Relaxed surfaces of Gd3GaO6 (Cmc21)

Miller indices refer to the conventional cell with roughly a = 9.0 Å, b = 11.3 Å, c = 5.5 Å. A slab's termination, or an adsorbate's site, needn't be the most stable one. Unless it was free, the lattice is the bulk crystal's, which may come from another functional.

A (221) slab (8 Ga, 24 Gd and 48 O atoms), relaxed in r2SCAN with the first 35 atoms held:
80
Lattice="7.204 0 0 1.6026 13.0129 0 0 0 26.6678" pbc="T T F"
O 7.591 5.757 11.148
Ga 6.1 6.882 11.149
Gd 4.554 0.559 11.193
O 2.364 8.784 11.265
Gd 6.414 3.665 11.423
O 4.761 5.676 11.645
Gd 7.898 10.32 11.65
Gd 0.909 0.395 11.908
Ga 2.707 3.116 11.949
Gd 2.392 6.633 11.868
O 6.3 8.5 11.997
Gd 4.252 9.74 12.097
O 6.174 1.595 12.33
O 5.84 11.553 12.256
O 2.633 11.205 12.563
O 2.967 1.461 12.774
O 2.507 4.562 13.065
O 6.442 4.016 13.628
O 4.046 7.674 13.603
O 1.216 7.257 13.883
Gd 4.554 5.17 14.15
O 7.591 10.368 14.104
Ga 6.1 11.493 14.105
O 0.762 0.382 14.222
Gd 6.414 8.276 14.379
Gd 6.295 1.918 14.606
O 4.761 10.288 14.601
Gd 2.392 11.244 14.824
Gd 0.909 5.006 14.864
Ga 2.707 7.727 14.905
O 4.697 0.098 14.953
Gd 2.65 1.338 15.053
O 4.237 3.151 15.213
O 6.174 6.206 15.286
O 1.03 2.803 15.52
O 8.063 7.722 7.781
O 5.95 11.24 7.836
O 0.424 1.259 8.028
O 2.755 11.041 8.045
O 2.474 4.165 8.275
Gd 6.276 8.969 8.349
Ga 6.207 2.256 8.408
Gd 8.015 12.099 8.43
O 4.771 1.233 8.67
Gd 0.81 5.74 8.737
O 6.289 3.998 8.834
Ga 4.38 11.457 8.827
Gd 2.407 2.034 8.891
Gd 2.47 8.862 9.013
Gd 4.226 5.074 9.325
O 5.796 6.882 9.264
O 7.805 9.954 9.413
O 2.679 6.6 9.604
O 4.551 9.755 9.716
O 4.189 12.956 9.951
O 4.069 3.111 10.641
O 8.043 12.448 10.561
O 1.249 2.653 10.804
O 2.939 6.046 15.638
O 2.5 9.159 15.979
O 6.473 8.644 16.496
O 4.021 12.33 16.467
O 8.363 11.892 16.649
O 5.952 2.023 17.003
Ga 4.457 3.157 17.097
O 0.828 4.932 17.263
Gd 4.541 9.75 17.301
Gd 6.405 12.895 17.311
O 3.108 1.918 17.382
Gd 6.297 6.57 17.568
Gd 0.86 2.638 17.736
Gd 8.088 9.666 17.791
Ga 2.659 12.307 17.82
O 4.562 4.769 17.9
Gd 2.727 6.231 17.913
O 4.368 7.664 18.058
O 6.229 10.93 18.183
O 0.964 7.522 18.435
O 2.832 10.607 18.495
O 0.636 0.753 18.732

A (131) slab (8 Ga, 24 Gd and 48 O atoms), relaxed in r2SCAN with the first 33 atoms held:
80
Lattice="9.0498 0 0 -1.1437 10.4593 0 0 0 26.678" pbc="T T F"
O 3.079 7.514 11.247
Ga -0.901 8.831 11.189
Gd 1.758 1.554 11.418
O 8.529 1.878 11.533
Gd 5.318 7.31 11.745
O 7.781 7.089 11.753
Gd 2.213 5.537 12.095
Gd 6.617 0.542 12.157
Ga 7.916 3.514 12.196
O 4.505 5.201 12.184
O 4.171 1.278 12.381
O 0.04 9.887 12.361
Gd 2.335 9.224 12.548
O 0.127 4.604 12.969
O 4.523 9.106 12.979
O 6.398 2.956 13.132
O 1.401 7.368 13.546
O 1.797 2.12 13.766
O 5.949 6.793 13.916
Gd 8.211 6.563 13.955
Ga 3.558 1.603 14.116
O 7.538 0.285 14.175
Gd 5.073 4.785 14.346
O 2.794 5.109 14.461
Gd 0.727 0.082 14.673
O 2.047 10.32 14.681
Gd 5.528 8.768 15.023
Gd 0.882 3.772 15.085
Ga 2.181 6.745 15.124
O 7.82 8.432 15.112
O 4.499 2.658 15.289
O 7.486 4.509 15.309
Gd 6.794 1.995 15.476
O 3.424 0.891 7.625
O 8.323 0.42 7.942
O 3.058 6.248 7.985
Gd 1.518 0.162 8.26
O -0.244 4.234 8.375
Ga 4.677 5.722 8.511
Gd 6.151 9.118 8.645
O 4.008 9.158 8.695
O 4.499 4.019 8.93
Gd 2.007 4.127 8.85
Ga 4.468 0.414 9.032
O 6.036 6.794 8.987
Gd 7.95 2.344 9.167
O 1.131 1.993 9.267
Gd 2.176 7.852 9.319
O -0.301 8.498 9.348
Gd 8.1 5.886 9.688
O 5.832 1.356 9.891
O 1.231 5.894 10.031
O 1.845 10.219 10.137
O 7.097 4.13 10.62
O 6.401 9.354 10.809
O 2.612 3.567 10.929
Gd 4.888 3.288 11.095
O 3.458 7.83 15.818
O -0.054 1.841 15.873
O 0.648 6.048 15.853
O 5.954 0.115 16.458
O 5.068 5.349 16.593
O 0.287 10.081 16.746
Ga 6.828 4.815 17.072
Gd 2.528 9.871 17.097
O 1.592 3.578 17.184
O 6.024 8.115 17.209
Gd -0.793 8.225 17.382
O 6.344 3.081 17.518
Gd 3.984 3.369 17.617
Gd 0.878 1.41 17.869
Gd 4.096 7.044 17.921
O 1.577 7.689 17.915
Ga 5.574 9.814 18.032
O 3.092 1.362 18.066
Gd 1.079 5.556 18.13
O 7.895 5.904 18.087
O 7.27 10.245 18.502
O 3.223 5.181 18.737
O 4.021 9.177 18.733
